Relaxed structures from a DFT study of these cases:
- an O vacancy near the interface of amorphous HfO2 on amorphous InGaZn4O7
- an O vacancy with added F near the interface of amorphous HfO2 on amorphous InGaZn4O7

They can include metastable forms and reference structures, such as a clean host or a free molecule. Learned potentials proposed many of the starting structures, and made any amorphous part.

A periodic cell (FGa11Hf40In11O156Zn44, net moment 1 μB), relaxed in r2SCAN:
263
Lattice="11 0 0 0 11 0 0 0 26.5684" pbc="T T T"
O 4.402 8.601 0.112
O 10.945 7.107 0.545
O 2.962 6.455 0.646
In 1.466 2.516 0.858
O 6.767 8.965 0.924
O 9.714 9.485 0.876
Zn 7.332 7.105 1.116
Zn 0.135 10.792 1.059
O 6.168 5.545 1.308
O 1.889 9.976 1.323
Zn 2.876 8.361 1.438
Zn 5.881 1.794 1.458
O 1.276 4.48 1.474
O 5.17 10.974 1.51
In 7.985 10.504 1.597
O 10.84 1.571 2.021
Zn 4.418 5.992 1.982
Zn 3.318 0.054 2.132
Zn 10.15 7.907 2.184
O 7.78 1.444 2.292
O 2.61 1.843 2.481
Zn 5.529 9.138 2.521
O 5.356 3.258 2.571
O 8.879 4.125 2.667
Zn 6.902 4.357 2.701
Ga 9.278 2.36 2.776
O 8.404 7.25 2.784
O 4.223 7.794 2.863
Zn 1.445 5.175 3.226
O 3.428 5.415 3.611
O 0.087 6.514 3.641
O 7.032 9.958 3.586
Zn 0.96 1.831 3.721
In 3.712 3.206 3.761
O 10.232 9.178 3.911
O 3.972 10.562 3.988
In 9.022 5.702 4.124
Zn 5.767 0.222 4.406
O 1.686 3.523 4.435
O 9.925 1.872 4.515
O 2.166 8.353 4.544
Zn 8.185 8.683 4.463
O 7.069 4.865 4.624
Ga 3.593 7.04 4.607
Zn 10.096 10.937 4.737
Ga 0.379 7.958 4.767
O 5.015 2.046 5.036
O 1.247 0.289 5.08
Ga 2.719 10.025 5.158
Zn 6.356 3.347 5.49
O 8.246 7.19 5.673
O 5.029 7.378 5.712
Zn 1.026 4.689 5.917
O 10.027 4.955 5.864
Zn 9.534 3.06 6.111
Zn 6.503 6.13 6.092
O 8.855 10.377 6.125
O 2.364 6.099 6.256
O 5.975 10.83 6.411
Ga 1.157 1.345 6.629
O 0.072 7.931 6.575
Zn 4.656 1.304 6.781
O 7.745 2.401 6.762
Zn 5.327 8.965 6.774
O 0.436 2.989 6.919
O 5.33 4.493 6.883
O 3.256 9.479 6.88
Ga 7.657 0.484 6.973
In 9.444 6.566 7.327
O 2.826 1.123 7.393
Zn 10.171 9.548 7.369
Zn 3.693 5.308 7.465
Zn 1.968 7.666 7.549
O 0.063 0.294 7.689
O 7.615 5.514 7.972
In 6.573 3.633 8.42
O 6.3 8.347 8.401
O 5.19 2.014 8.535
Ga 2.626 10.458 8.454
Zn 0.61 3.879 8.701
O 10.694 5.584 8.73
O 7.642 0.255 8.803
O 9.372 8.385 8.763
O 1.426 9.091 8.847
O 2.573 4.15 8.874
O 3.466 6.919 8.858
Zn 3.281 2.362 9.177
Ga 0.167 0.929 9.418
Zn 4.602 8.375 9.516
Zn 5.708 0.509 9.619
In 6.711 6.442 9.6
O 4.134 10.274 9.616
O 1.98 0.804 9.811
O 10.628 2.607 9.802
In 7.674 9.325 9.835
O 5.307 4.885 10.035
In 10.911 8.932 10.309
O 7.328 3.111 10.45
In 3.247 5.504 10.42
O 10.064 10.877 10.398
Zn 8.184 1.337 10.493
Ga 10.28 5.898 10.464
O 8.426 6.111 10.879
O 6.034 7.934 10.916
O 3.984 2.141 11.078
O 0.518 7.108 11.108
O 6.79 10.97 11.178
Zn 5.536 3.378 11.369
In 3.213 0.081 11.504
O 8.917 8.857 11.518
Zn 8.402 4.258 11.638
O 10.4 4.531 11.726
Zn 10.747 2.601 11.752
O 1.566 9.796 11.94
O 2.201 4.641 12.092
O 3.694 6.771 12.156
Zn 2.08 7.947 12.156
F 4.394 9.398 12.182
O 9.08 1.596 12.332
Zn 2.62 2.769 12.286
Zn 9.359 10.618 12.253
Zn 8.335 7.34 12.536
Ga 5.18 7.76 12.616
O 1.038 1.753 12.922
Zn 6.236 10.956 13.032
Zn 0.514 5.484 13.071
O 5.149 4.029 13.192
O 4.278 0.585 13.385
O 6.61 6.978 13.47
O 8.239 4.148 13.588
Zn 3.49 5.129 13.564
Zn 1.009 10.798 13.682
O 1.391 7.157 13.786
O 6.652 1.736 13.922
Ga 8.379 2.328 13.931
O 9.592 6.648 13.889
O 10.176 9.965 13.882
Zn 6.516 5.037 14.044
O 2.997 2.962 14.272
Zn 10.741 8.135 14.344
O 7.082 9.659 14.269
O 10.96 4.242 14.635
O 4.535 8.251 14.579
Hf 4.879 2.272 14.711
O 2.209 9.722 14.887
Zn 4.108 10.262 14.863
Hf 1.152 2.645 14.965
O 9.403 1.541 15.239
Hf 9.311 5.24 15.35
O 3.099 5.717 15.395
Hf 2.579 7.692 15.408
Hf 8.717 10.336 15.365
Hf 6.52 7.849 15.529
O 1 0.818 15.569
O 7.3 5.899 15.661
O 5.128 3.797 16.036
O 4.742 0.765 16.106
O 8.453 8.364 16.084
O 8.218 3.744 16.24
O 0.669 7.945 16.171
O 7.534 0.494 16.532
O 10.24 9.99 16.613
O 1.893 3.285 16.747
Hf 1.308 10.265 16.865
O 5.359 6.613 16.97
O 5.834 9.146 16.957
Hf 3.402 4.648 17.135
O 9.833 6.035 17.122
O 2.933 8.796 17.157
Hf 8.75 2.059 17.264
Hf 6.639 4.721 17.401
Hf 10.103 8.038 17.476
Hf 5.866 0.106 17.697
O 1.965 0.688 18.063
O 10.286 3.519 18.067
Hf 4.477 7.942 18.191
O 10.2 1.026 18.295
O 2.974 6.258 18.287
O 7.268 2.904 18.361
Hf 0.94 2.302 18.504
O 4.908 4.297 18.5
O 7.705 5.835 18.744
O 0.337 9.388 18.652
O 8.739 8.682 18.897
O 7.544 0.35 18.991
O 4.772 9.887 18.983
O 5.101 1.502 19.208
O 2.345 3.821 19.16
Hf 9.598 5.121 19.188
O 0.278 6.837 19.297
Hf 9.385 10.61 19.583
O 5.646 7.421 19.823
Hf 4.205 3.236 20.089
Hf 1.846 5.677 20.082
Hf 7.675 7.692 20.298
Hf 7.242 2.015 20.361
O 8.687 3.656 20.394
Hf 1.088 8.784 20.386
O 0.683 1.997 20.502
O 2.767 7.571 20.6
O 2.414 10.317 20.576
Hf 4.373 10.979 20.571
O 10.989 4.668 20.717
O 9.026 1.142 20.847
O 9.004 6.411 20.935
O 5.905 3.44 21.104
O 10.903 10.355 21.061
O 3.359 1.678 21.201
O 3.56 4.98 21.184
O 8.377 9.522 21.272
O 6.188 0.516 21.418
Hf 10.075 2.756 21.556
Hf 4.703 7.388 21.671
Hf 1.607 0.719 21.872
O 4.719 9.452 21.899
O 10.975 7.994 22.054
O 6.723 7.995 22.153
O 1.411 5.941 22.306
Hf 10.219 5.91 22.492
O 7.824 2.53 22.649
O 5.752 5.89 22.617
Hf 6.608 10.045 22.725
O 10.85 1.162 22.937
O 1.724 3.228 22.94
Hf 9.908 9.871 22.859
Hf 6.543 4.077 22.986
O 1.645 9.727 23.033
Hf 2.94 4.66 23.136
O 10.303 3.955 23.19
O 8.278 5.49 23.442
O 3.58 7.29 23.36
Hf 1.551 7.711 23.468
O 8.3 10.894 23.547
O 4.622 3.484 23.628
O 2.357 0.986 23.818
O 8.853 8.265 23.771
Hf 7.117 7.084 24.098
O 5.739 0.59 24.215
Hf 0.546 2.453 24.502
O 10.955 6.722 24.464
O 6.079 8.894 24.499
Hf 7.754 1.502 24.657
O 2.45 5.67 24.841
O 10.78 9.684 24.754
Hf 4.071 1.884 24.86
Zn 9.148 4.136 24.898
O 7.195 3.577 24.972
O 9.548 2.094 25.089
Hf 1.854 10.418 25.065
O 5.607 6.096 25.232
O 2.14 8.385 25.295
Hf 3.916 7.138 25.472
O 2.409 2.917 25.594
O 10.991 4.104 25.727
Hf 9.851 8.104 25.652
O 3.689 0.028 25.764
O 8.182 7.017 25.91
O 0.809 0.895 26.055
Hf 5.575 10.174 26.07
O 7.314 0.357 26.298
Zn 5.923 4.392 26.277
O 5.138 2.587 26.371
Hf 1.096 5.641 26.407

A periodic cell (FGa11Hf40In11O156Zn44, charge +1), relaxed in r2SCAN:
263
Lattice="11 0 0 0 11 0 0 0 26.5684" pbc="T T T"
O 4.406 8.614 0.127
O 10.955 7.119 0.551
O 2.966 6.473 0.651
In 1.471 2.522 0.856
O 6.781 8.976 0.917
O 9.723 9.497 0.88
Zn 7.338 7.113 1.11
Zn 0.155 10.793 1.055
O 6.175 5.552 1.316
Zn 2.87 8.371 1.427
O 1.879 9.976 1.432
Zn 5.89 1.805 1.45
O 1.292 4.487 1.481
O 5.173 10.985 1.52
In 7.994 10.521 1.585
O 10.85 1.579 2.028
Zn 4.42 6.005 1.972
Zn 3.328 0.065 2.152
Zn 10.161 7.921 2.181
O 7.789 1.452 2.303
O 2.618 1.859 2.487
Zn 5.54 9.154 2.499
O 5.376 3.258 2.592
O 8.889 4.13 2.681
Zn 6.914 4.368 2.701
Ga 9.289 2.366 2.776
O 8.415 7.256 2.788
O 4.244 7.809 2.864
Zn 1.458 5.184 3.231
O 3.438 5.435 3.625
O 7.043 9.965 3.587
Zn 0.971 1.84 3.72
O 0.097 6.514 3.659
In 3.718 3.218 3.756
O 10.237 9.181 3.926
O 3.981 10.575 4.01
In 9.032 5.708 4.128
Zn 5.778 0.223 4.407
Zn 8.187 8.671 4.435
O 9.933 1.879 4.521
O 1.7 3.53 4.451
O 7.078 4.874 4.633
Ga 3.629 7.078 4.577
O 2.179 8.354 4.574
Zn 10.096 10.943 4.735
Ga 0.388 7.962 4.776
O 5.016 2.054 5.045
O 1.254 0.3 5.088
Ga 2.722 10.036 5.167
Zn 6.348 3.359 5.481
O 8.246 7.199 5.678
O 5.025 7.385 5.736
Zn 1.02 4.69 5.929
O 10.021 4.958 5.873
Zn 9.531 3.064 6.109
Zn 6.506 6.14 6.091
O 8.867 10.415 6.144
O 2.332 6.092 6.31
O 5.983 10.841 6.418
Ga 1.159 1.352 6.634
O 0.062 7.941 6.581
Zn 4.654 1.304 6.781
O 7.741 2.42 6.772
Zn 5.327 8.981 6.789
O 0.428 2.989 6.928
O 5.33 4.505 6.884
O 3.268 9.505 6.889
Ga 7.657 0.503 6.985
In 9.442 6.575 7.33
O 2.828 1.146 7.405
Zn 10.165 9.557 7.374
Zn 3.697 5.32 7.467
Zn 1.958 7.655 7.568
O 0.094 0.283 7.702
O 7.607 5.527 7.983
In 6.563 3.651 8.423
O 6.302 8.363 8.416
O 5.198 2.024 8.53
Ga 2.621 10.466 8.457
Zn 0.613 3.886 8.708
O 10.685 5.585 8.728
O 7.642 0.269 8.812
O 9.37 8.39 8.767
O 2.576 4.154 8.884
O 3.487 6.927 8.876
O 1.439 9.083 8.855
Zn 3.284 2.365 9.177
Ga 0.168 0.932 9.427
Zn 4.602 8.394 9.542
Zn 5.704 0.528 9.629
In 6.711 6.46 9.61
O 4.136 10.292 9.611
O 1.98 0.804 9.818
O 10.634 2.609 9.802
In 7.681 9.34 9.844
O 5.318 4.889 10.026
In 10.92 8.938 10.318
O 7.33 3.116 10.437
In 3.255 5.506 10.424
O 10.057 10.876 10.39
Zn 8.183 1.339 10.504
Ga 10.278 5.906 10.463
O 8.425 6.115 10.875
O 6.04 7.944 10.93
O 3.996 2.14 11.068
O 0.525 7.108 11.096
O 6.783 10.968 11.176
Zn 5.545 3.381 11.37
In 3.201 0.082 11.508
O 8.921 8.86 11.517
Zn 8.403 4.263 11.636
O 10.401 4.535 11.716
Zn 10.753 2.608 11.757
O 1.545 9.793 11.925
O 2.205 4.633 12.075
F 4.322 9.357 12.139
O 3.7 6.76 12.15
Zn 2.088 7.952 12.162
O 9.082 1.598 12.325
Zn 2.633 2.767 12.282
Zn 9.373 10.621 12.257
Zn 8.334 7.348 12.544
Ga 5.175 7.761 12.634
O 1.05 1.745 12.903
Zn 6.242 10.953 13.038
Zn 0.51 5.485 13.071
O 5.147 4.033 13.177
O 4.284 0.564 13.363
O 6.613 6.97 13.467
O 8.234 4.144 13.575
Zn 3.488 5.128 13.558
Zn 1.007 10.793 13.685
O 1.398 7.149 13.777
O 6.65 1.739 13.903
Ga 8.38 2.328 13.934
O 9.6 6.642 13.878
O 10.18 9.956 13.877
Zn 6.513 5.031 14.05
O 3.002 2.952 14.26
O 7.097 9.654 14.253
Zn 10.746 8.127 14.351
O 10.96 4.232 14.617
O 4.545 8.252 14.557
Hf 4.882 2.271 14.709
O 2.211 9.709 14.871
Zn 4.106 10.258 14.86
Hf 1.157 2.641 14.961
O 9.412 1.533 15.228
Hf 9.315 5.237 15.347
O 3.104 5.712 15.384
Hf 2.581 7.686 15.409
Hf 8.726 10.329 15.367
Hf 6.529 7.846 15.528
O 1.011 0.81 15.553
O 7.308 5.895 15.656
O 5.135 3.797 16.02
O 4.743 0.76 16.09
O 8.46 8.359 16.081
O 8.222 3.734 16.221
O 0.677 7.928 16.167
O 7.537 0.493 16.521
O 10.254 9.98 16.607
O 1.893 3.287 16.737
O 5.838 9.149 16.947
Hf 1.319 10.266 16.866
O 5.362 6.617 16.959
Hf 3.402 4.653 17.132
O 9.837 6.03 17.115
O 2.945 8.805 17.144
Hf 8.754 2.056 17.26
Hf 6.645 4.72 17.396
Hf 10.117 8.03 17.482
Hf 5.87 0.109 17.691
O 1.967 0.697 18.053
O 10.284 3.519 18.063
Hf 4.484 7.946 18.187
O 10.205 1.023 18.287
O 2.974 6.267 18.272
O 7.274 2.909 18.352
Hf 0.94 2.309 18.502
O 4.91 4.298 18.488
O 0.355 9.384 18.647
O 7.709 5.836 18.734
O 8.749 8.686 18.895
O 7.548 0.356 18.981
O 4.779 9.891 18.977
O 5.109 1.508 19.202
O 2.346 3.832 19.15
Hf 9.598 5.124 19.186
O 0.271 6.833 19.283
Hf 9.386 10.615 19.579
O 5.65 7.426 19.82
Hf 4.207 3.246 20.084
Hf 1.845 5.685 20.077
Hf 7.678 7.701 20.298
Hf 7.241 2.02 20.353
O 8.685 3.66 20.392
Hf 1.096 8.796 20.389
O 0.678 2.009 20.5
O 2.769 7.576 20.59
O 2.417 10.329 20.565
Hf 4.377 10.988 20.563
O 10.987 4.676 20.721
O 9.024 1.145 20.844
O 9.002 6.415 20.932
O 5.907 3.445 21.1
O 10.903 10.364 21.055
O 3.358 1.689 21.186
O 3.561 4.988 21.177
O 8.377 9.527 21.27
O 6.19 0.524 21.417
Hf 10.068 2.76 21.559
Hf 4.705 7.396 21.668
Hf 1.608 0.731 21.858
O 4.719 9.459 21.893
O 10.973 7.999 22.055
O 6.723 8.002 22.154
O 1.414 5.953 22.305
Hf 10.222 5.914 22.484
O 5.749 5.897 22.624
O 7.833 2.537 22.65
Hf 6.603 10.053 22.725
O 10.856 1.169 22.938
O 1.731 3.247 22.945
Hf 9.905 9.879 22.853
Hf 6.546 4.084 22.981
O 1.649 9.733 23.014
Hf 2.949 4.677 23.135
O 10.307 3.96 23.195
O 8.28 5.498 23.44
O 3.578 7.297 23.355
Hf 1.549 7.718 23.469
O 8.298 10.899 23.548
O 4.626 3.492 23.63
O 2.374 1 23.8
O 8.851 8.274 23.775
Hf 7.119 7.09 24.097
O 5.736 0.597 24.221
Hf 0.548 2.471 24.497
O 10.96 6.729 24.471
O 6.065 8.897 24.502
Hf 7.761 1.513 24.652
O 10.788 9.687 24.745
O 2.458 5.686 24.847
Hf 4.073 1.896 24.862
Zn 9.148 4.148 24.899
O 7.195 3.584 24.97
Hf 1.855 10.436 25.028
O 9.553 2.102 25.093
O 5.61 6.111 25.242
O 2.153 8.411 25.291
Hf 3.922 7.159 25.467
O 2.407 2.924 25.593
Hf 9.856 8.109 25.648
O 10.992 4.114 25.737
O 3.68 0.037 25.771
O 8.19 7.019 25.911
O 0.821 0.895 26.056
Hf 5.571 10.188 26.065
O 7.305 0.38 26.303
Zn 5.923 4.405 26.27
O 5.131 2.605 26.382
Hf 1.101 5.648 26.408

A periodic cell (FGa11Hf40In11O156Zn44, charge +1), relaxed in HSE06:
263
Lattice="11 0 0 0 11 0 0 0 26.5684" pbc="T T T"
O 4.416 8.619 0.085
O 10.957 7.118 0.544
O 2.967 6.481 0.622
In 1.477 2.529 0.851
O 6.792 8.979 0.892
O 9.726 9.5 0.885
Zn 0.161 10.803 1.044
Zn 7.338 7.106 1.093
O 6.167 5.548 1.306
Zn 5.888 1.806 1.433
Zn 2.868 8.389 1.355
O 1.879 9.987 1.436
O 1.309 4.493 1.464
O 5.163 10.988 1.493
In 7.995 10.523 1.552
Zn 4.406 6.006 1.94
O 10.861 1.597 2.015
Zn 3.324 0.078 2.16
Zn 10.167 7.912 2.185
O 7.806 1.442 2.267
O 2.615 1.873 2.482
Zn 5.552 9.186 2.459
O 5.363 3.247 2.591
O 8.874 4.12 2.69
Zn 6.895 4.369 2.702
Ga 9.291 2.362 2.757
O 8.421 7.233 2.78
O 4.254 7.836 2.802
Zn 1.465 5.186 3.221
O 3.444 5.467 3.626
O 7.05 9.964 3.569
Zn 0.97 1.848 3.722
O 0.093 6.499 3.675
In 3.715 3.222 3.75
O 10.248 9.16 3.941
O 3.973 10.56 4.01
In 9.02 5.69 4.128
Zn 5.767 0.2 4.422
O 1.71 3.54 4.44
Zn 8.186 8.632 4.387
O 9.931 1.868 4.496
Ga 3.69 7.146 4.485
O 7.06 4.865 4.629
O 2.19 8.333 4.614
Zn 10.09 10.932 4.73
Ga 0.394 7.936 4.794
O 1.261 0.303 5.096
O 4.988 2.067 5.051
Ga 2.719 10.034 5.179
Zn 6.329 3.361 5.507
O 8.235 7.181 5.672
O 5.026 7.407 5.701
Zn 0.98 4.646 5.937
O 9.984 4.933 5.869
Zn 9.514 3.034 6.098
Zn 6.486 6.138 6.074
O 8.876 10.458 6.159
O 2.232 6.015 6.443
O 5.986 10.849 6.417
O 0.021 7.921 6.585
Ga 1.157 1.324 6.657
Zn 4.636 1.298 6.784
O 7.724 2.417 6.784
Zn 5.309 8.983 6.807
O 0.398 2.947 6.934
O 5.329 4.516 6.91
O 3.297 9.559 6.891
Ga 7.645 0.509 6.999
In 9.421 6.544 7.321
O 2.819 1.153 7.432
Zn 10.128 9.541 7.363
Zn 3.666 5.278 7.495
O 0.142 0.223 7.732
Zn 1.873 7.547 7.651
O 7.605 5.513 8.009
In 6.55 3.647 8.438
O 6.287 8.351 8.43
O 5.205 2.016 8.535
Ga 2.613 10.437 8.468
Zn 0.606 3.872 8.714
O 10.669 5.577 8.732
O 7.642 0.245 8.819
O 9.343 8.376 8.763
O 2.567 4.12 8.941
O 3.484 6.891 8.92
O 1.455 9.032 8.879
Zn 3.283 2.333 9.195
Ga 0.19 0.9 9.444
Zn 5.697 0.5 9.616
In 6.71 6.438 9.621
Zn 4.593 8.364 9.559
O 4.132 10.265 9.626
O 1.993 0.763 9.835
O 10.653 2.573 9.808
In 7.658 9.322 9.847
O 5.324 4.872 10.043
In 10.884 8.908 10.278
O 7.325 3.108 10.439
O 10.09 10.842 10.407
Zn 8.161 1.33 10.513
In 3.275 5.478 10.45
Ga 10.262 5.893 10.466
O 8.417 6.096 10.883
O 6.042 7.902 10.93
O 3.993 2.11 11.088
O 0.481 7.118 11.101
O 6.782 10.96 11.172
Zn 5.539 3.356 11.381
In 3.223 0.059 11.519
O 8.895 8.845 11.502
Zn 8.407 4.25 11.642
O 10.405 4.523 11.71
Zn 10.746 2.59 11.76
O 1.597 9.798 11.966
O 2.219 4.634 12.094
O 3.685 6.784 12.142
Zn 2.054 7.937 12.161
F 4.46 9.409 12.173
O 9.074 1.583 12.324
Zn 2.642 2.763 12.304
Zn 9.371 10.594 12.251
Zn 8.325 7.334 12.545
Ga 5.17 7.748 12.638
O 1.049 1.758 12.92
Zn 6.227 10.947 13.035
Zn 0.492 5.473 13.086
O 5.144 4.031 13.185
O 4.264 0.575 13.39
O 6.6 6.969 13.48
O 8.232 4.13 13.582
Zn 3.484 5.12 13.581
Zn 1.008 10.789 13.697
O 1.386 7.143 13.788
O 6.641 1.736 13.896
Ga 8.368 2.315 13.927
O 9.591 6.63 13.887
O 10.171 9.95 13.88
Zn 6.518 5.023 14.06
O 3.001 2.958 14.284
O 7.093 9.656 14.263
Zn 10.733 8.119 14.36
O 10.949 4.227 14.632
O 4.53 8.243 14.571
Hf 4.878 2.264 14.714
O 2.205 9.714 14.906
Zn 4.1 10.257 14.881
Hf 1.151 2.639 14.964
O 9.383 1.528 15.23
Hf 9.307 5.234 15.366
O 3.095 5.718 15.401
Hf 2.568 7.689 15.417
Hf 8.717 10.332 15.371
Hf 6.522 7.847 15.532
O 0.991 0.814 15.56
O 7.307 5.895 15.666
O 5.132 3.8 16.024
O 4.747 0.766 16.103
O 8.456 8.36 16.082
O 8.212 3.739 16.236
O 0.665 7.936 16.174
O 7.532 0.489 16.533
O 10.242 9.98 16.607
O 1.879 3.286 16.741
O 5.827 9.149 16.945
Hf 1.304 10.266 16.87
O 5.371 6.619 16.968
Hf 3.395 4.641 17.134
O 9.837 6.035 17.133
O 2.932 8.789 17.16
Hf 8.744 2.057 17.264
Hf 6.634 4.719 17.4
Hf 10.102 8.041 17.48
Hf 5.87 0.107 17.697
O 1.956 0.698 18.051
O 10.276 3.513 18.059
Hf 4.485 7.947 18.184
O 10.195 1.026 18.288
O 2.979 6.254 18.276
O 7.268 2.907 18.357
Hf 0.933 2.307 18.497
O 4.902 4.286 18.486
O 0.33 9.396 18.648
O 7.702 5.834 18.744
O 8.739 8.688 18.895
O 7.548 0.359 18.985
O 4.783 9.886 18.977
O 2.348 3.824 19.142
O 5.104 1.498 19.205
Hf 9.581 5.108 19.191
O 0.305 6.867 19.313
Hf 9.385 10.615 19.58
O 5.652 7.43 19.82
Hf 4.2 3.235 20.081
Hf 1.857 5.687 20.066
Hf 7.679 7.692 20.29
Hf 7.237 2.013 20.356
O 8.685 3.651 20.39
Hf 1.088 8.777 20.376
O 0.677 2.004 20.497
O 2.777 7.572 20.588
O 2.417 10.313 20.565
Hf 4.374 10.98 20.561
O 10.985 4.676 20.707
O 9.024 1.142 20.843
O 9.014 6.412 20.916
O 5.902 3.439 21.094
O 10.903 10.351 21.052
O 3.352 1.675 21.177
O 3.552 4.971 21.17
O 8.38 9.523 21.269
O 6.185 0.517 21.411
Hf 10.07 2.749 21.553
Hf 4.708 7.406 21.663
Hf 1.603 0.716 21.846
O 4.729 9.458 21.893
O 6.73 7.997 22.143
O 10.974 7.999 22.057
O 1.412 5.957 22.296
Hf 10.232 5.906 22.463
O 7.819 2.533 22.638
O 5.742 5.901 22.619
Hf 6.615 10.047 22.712
Hf 9.906 9.871 22.849
O 10.861 1.172 22.928
O 1.732 3.259 22.957
Hf 6.542 4.088 22.966
O 1.641 9.735 23.012
Hf 2.95 4.684 23.125
O 10.305 3.96 23.178
O 3.57 7.296 23.343
O 8.279 5.503 23.416
Hf 1.542 7.717 23.466
O 8.302 10.897 23.539
O 4.622 3.5 23.623
O 2.369 1.003 23.786
O 8.851 8.282 23.778
Hf 7.128 7.091 24.088
O 5.742 0.6 24.213
Hf 0.551 2.471 24.492
O 10.961 6.73 24.466
O 6.077 8.901 24.479
Hf 7.76 1.516 24.631
O 10.794 9.678 24.74
O 2.456 5.694 24.834
Hf 4.069 1.899 24.85
O 7.196 3.587 24.946
Zn 9.151 4.144 24.879
Hf 1.856 10.441 25.011
O 9.55 2.11 25.075
O 5.614 6.12 25.23
O 2.157 8.417 25.279
Hf 3.925 7.16 25.44
O 2.409 2.917 25.596
Hf 9.86 8.108 25.644
O 3.684 0.038 25.74
O 10.998 4.114 25.726
O 8.2 7.01 25.899
O 0.825 0.899 26.043
Hf 5.577 10.195 26.039
Zn 5.926 4.407 26.248
O 7.307 0.381 26.283
O 5.135 2.607 26.362
Hf 1.1 5.648 26.392
